Relaxed structures: P63mc CdS(11-20) on F-43m BeS(110)

2 cells of CdS(11-20) on 6 of BeS(110), with [0001] along [1-10]; the film is strained by +1.8% and +1.5% in the plane and −1.9% along its normal. The learned potential PET-MAD placed the film on the substrate, for up to three pairs of terminations. DFT then relaxed up to 6 Å on each side of the interface, with the rest of the substrate held and the rest of the film rigid, and the same atoms of each slab alone.

The interface (66 Be, 36 Cd and 102 S atoms), relaxed in r2SCAN+rVV10:
204
Lattice="6.8798 0 0 0 14.5942 0 0 0 50.4" pbc="T T F"
S 1.717 3.59 7.457
S 5.157 3.59 7.457
S 1.717 8.455 7.457
S 5.157 8.455 7.457
S 1.717 13.319 7.457
S 5.157 13.319 7.457
Be 3.438 4.526 7.948
Be 6.877 4.526 7.948
Be 3.438 9.39 7.948
Be 6.877 9.39 7.948
Be 3.438 14.255 7.948
Be 6.877 14.255 7.948
Be 1.722 2.434 9.207
Be 5.162 2.434 9.207
Be 1.722 7.299 9.207
Be 5.162 7.299 9.207
Be 1.722 12.164 9.207
Be 5.162 12.164 9.207
S 0.002 1.22 9.265
S 3.441 1.22 9.265
S 0.002 6.085 9.265
S 3.441 6.085 9.265
S 0.002 10.949 9.265
S 3.441 10.949 9.265
S 1.72 3.641 10.963
S 5.16 3.641 10.963
Be 0.001 4.861 10.993
Be 3.441 4.861 10.993
S 1.72 8.506 10.963
S 5.16 8.506 10.963
Be 0.001 9.726 10.993
Be 3.441 9.726 10.993
S 1.72 13.371 10.963
S 5.16 13.371 10.963
Be 0.001 14.591 10.993
Be 3.441 14.591 10.993
S 0 1.216 12.686
S 3.44 1.216 12.686
Be 1.72 2.432 12.686
Be 5.16 2.432 12.686
S 0 6.081 12.686
S 3.44 6.081 12.686
Be 1.72 7.297 12.686
Be 5.16 7.297 12.686
S 0 10.946 12.686
S 3.44 10.946 12.686
Be 1.72 12.162 12.686
Be 5.16 12.162 12.686
Be 0 0 14.406
Be 3.44 0 14.406
S 1.72 3.649 14.406
S 5.16 3.649 14.406
Be 0 4.865 14.406
Be 3.44 4.865 14.406
S 1.72 8.513 14.406
S 5.16 8.513 14.406
Be 0 9.729 14.406
Be 3.44 9.729 14.406
S 1.72 13.378 14.406
S 5.16 13.378 14.406
S 0 1.216 16.126
S 3.44 1.216 16.126
Be 1.72 2.432 16.126
Be 5.16 2.432 16.126
S 0 6.081 16.126
S 3.44 6.081 16.126
Be 1.72 7.297 16.126
Be 5.16 7.297 16.126
S 0 10.946 16.126
S 3.44 10.946 16.126
Be 1.72 12.162 16.126
Be 5.16 12.162 16.126
Be 0 0 17.846
Be 3.44 0 17.846
S 1.72 3.649 17.846
S 5.16 3.649 17.846
Be 0 4.865 17.846
Be 3.44 4.865 17.846
S 1.72 8.513 17.846
S 5.16 8.513 17.846
Be 0 9.729 17.846
Be 3.44 9.729 17.846
S 1.72 13.378 17.846
S 5.16 13.378 17.846
S 0 1.216 19.566
S 3.44 1.216 19.566
Be 1.72 2.432 19.566
Be 5.16 2.432 19.566
S 0 6.081 19.566
S 3.44 6.081 19.566
Be 1.72 7.297 19.566
Be 5.16 7.297 19.566
S 0 10.946 19.566
S 3.44 10.946 19.566
Be 1.72 12.162 19.566
Be 5.16 12.162 19.566
S 1.72 3.648 21.237
S 5.163 3.654 21.234
Be 3.438 4.869 21.233
Be 6.878 14.547 21.248
Be 0.003 4.867 21.283
S 1.711 8.535 21.289
S 5.169 8.538 21.28
Be 0.003 9.767 21.305
S 5.152 13.344 21.316
S 1.732 13.352 21.3
Be 3.448 14.558 21.263
Be 3.437 9.76 21.361
Be 1.755 2.374 22.889
Be 5.149 2.394 22.888
S 3.441 6.158 22.911
S 0.01 1.2 22.968
S 3.453 1.201 22.956
S 0 6.04 23.024
Be 1.652 7.339 23.026
Be 5.225 7.281 22.959
S 0.002 11.01 23.035
Be 1.77 12.158 23.065
Be 5.116 12.186 23.141
S 3.438 10.907 23.191
Be 3.458 4.591 24.11
Be 6.849 14.305 24.371
S 1.752 3.651 24.512
S 5.129 3.587 24.561
Be 6.857 4.715 24.689
S 5.214 8.418 24.665
Be 0.014 9.726 24.666
Be 3.473 0.14 24.762
S 1.607 8.375 24.779
S 1.781 13.48 24.783
Be 3.388 9.367 24.927
S 5.122 13.463 24.885
S 6.831 10.918 26.566
S 3.434 1.332 26.658
Cd 2.216 11.893 26.787
Cd 5.755 2.297 26.911
S 0.041 4.556 26.932
Cd 2.404 3.602 27.028
S 3.501 9.715 27.037
Cd 5.822 8.67 27.144
Cd 5.782 12.57 28.189
S 6.714 0.456 28.423
Cd 2.422 7.932 28.415
S 3.289 5.442 28.545
Cd 2.342 0.476 28.788
S 3.338 12.792 28.829
Cd 5.756 5.416 28.981
S 6.872 7.664 29.072
S 6.711 11.582 30.528
Cd 5.839 1.548 30.583
Cd 2.388 4.249 30.643
S 3.294 1.839 30.68
S 3.306 9.005 30.663
Cd 2.375 11.359 30.7
S 6.74 3.961 30.768
Cd 5.833 9.241 30.804
Cd 2.416 0.5 32.696
S 6.739 0.476 32.695
S 3.299 5.4 32.696
Cd 5.856 5.377 32.695
Cd 2.416 7.797 32.696
S 6.739 7.774 32.695
S 3.299 12.697 32.696
Cd 5.856 12.674 32.695
Cd 5.856 1.729 34.731
S 3.299 1.752 34.732
Cd 2.416 4.148 34.732
S 6.739 4.125 34.731
S 3.299 9.049 34.732
Cd 5.856 9.026 34.731
Cd 2.416 11.445 34.732
S 6.739 11.422 34.731
Cd 2.416 0.5 36.768
S 6.739 0.476 36.767
S 3.299 5.4 36.768
Cd 5.856 5.377 36.767
Cd 2.416 7.797 36.768
S 6.739 7.774 36.767
S 3.299 12.697 36.768
Cd 5.856 12.674 36.767
S 3.265 1.736 38.826
Cd 5.828 1.744 38.753
Cd 2.39 4.131 38.755
S 6.707 4.141 38.823
S 3.265 9.033 38.826
Cd 5.828 9.042 38.753
Cd 2.39 11.428 38.755
S 6.707 11.438 38.823
S 6.691 0.513 40.817
S 3.254 5.366 40.821
S 6.691 7.81 40.817
S 3.254 12.663 40.821
Cd 2.394 0.471 40.908
Cd 5.835 5.405 40.906
Cd 2.394 7.768 40.908
Cd 5.835 12.702 40.906
Cd 5.526 2.127 42.362
Cd 2.086 3.747 42.365
Cd 5.526 9.424 42.362
Cd 2.086 11.044 42.365
S 3.202 1.646 42.973
S 6.642 4.231 42.973
S 3.202 8.943 42.973
S 6.642 11.528 42.973

The strained slab of P63mc CdS(11-20) alone (36 Cd and 36 S atoms), relaxed in r2SCAN+rVV10:
72
Lattice="6.8798 0 0 0 14.5942 0 0 0 30.24" pbc="T T F"
S 3.217 1.641 6.88
S 6.656 4.227 6.884
S 3.218 8.938 6.881
S 6.658 11.525 6.883
Cd 5.54 2.126 7.491
Cd 2.099 3.74 7.489
Cd 5.54 9.424 7.49
Cd 2.1 11.038 7.489
Cd 2.411 0.466 8.944
Cd 5.849 5.401 8.947
Cd 2.41 7.763 8.945
Cd 5.849 12.698 8.946
S 6.709 0.506 9.033
S 3.267 5.36 9.032
S 6.708 7.803 9.032
S 3.267 12.658 9.033
S 3.278 1.732 11.029
S 6.717 4.134 11.03
S 3.279 9.029 11.029
S 6.719 11.432 11.03
Cd 5.842 1.738 11.095
Cd 2.402 4.126 11.096
Cd 5.842 9.036 11.095
Cd 2.403 11.423 11.097
Cd 2.43 0.495 13.083
S 6.752 0.472 13.082
S 3.312 5.395 13.083
Cd 5.869 5.372 13.082
Cd 2.43 7.792 13.083
S 6.752 7.769 13.082
S 3.312 12.693 13.083
Cd 5.869 12.669 13.082
S 3.312 1.747 15.119
Cd 5.869 1.724 15.118
Cd 2.43 4.143 15.119
S 6.752 4.12 15.118
S 3.312 9.044 15.119
Cd 5.869 9.021 15.118
Cd 2.43 11.44 15.119
S 6.752 11.417 15.118
Cd 2.43 0.495 17.155
S 6.752 0.472 17.154
S 3.312 5.395 17.155
Cd 5.869 5.372 17.154
Cd 2.43 7.792 17.155
S 6.752 7.769 17.154
S 3.312 12.693 17.155
Cd 5.869 12.669 17.154
Cd 5.842 1.74 19.14
Cd 2.404 4.126 19.142
Cd 5.842 9.037 19.14
Cd 2.404 11.423 19.142
S 3.279 1.731 19.213
S 6.721 4.136 19.21
S 3.279 9.028 19.213
S 6.721 11.433 19.21
S 6.704 0.508 21.204
S 3.267 5.361 21.208
S 6.704 7.805 21.204
S 3.267 12.658 21.208
Cd 2.407 0.466 21.296
Cd 5.849 5.4 21.293
Cd 2.407 7.763 21.296
Cd 5.849 12.697 21.293
Cd 5.54 2.122 22.749
Cd 5.54 9.419 22.749
Cd 2.099 3.742 22.752
Cd 2.099 11.039 22.752
S 3.215 1.641 23.36
S 6.656 4.226 23.36
S 3.215 8.938 23.36
S 6.656 11.523 23.36
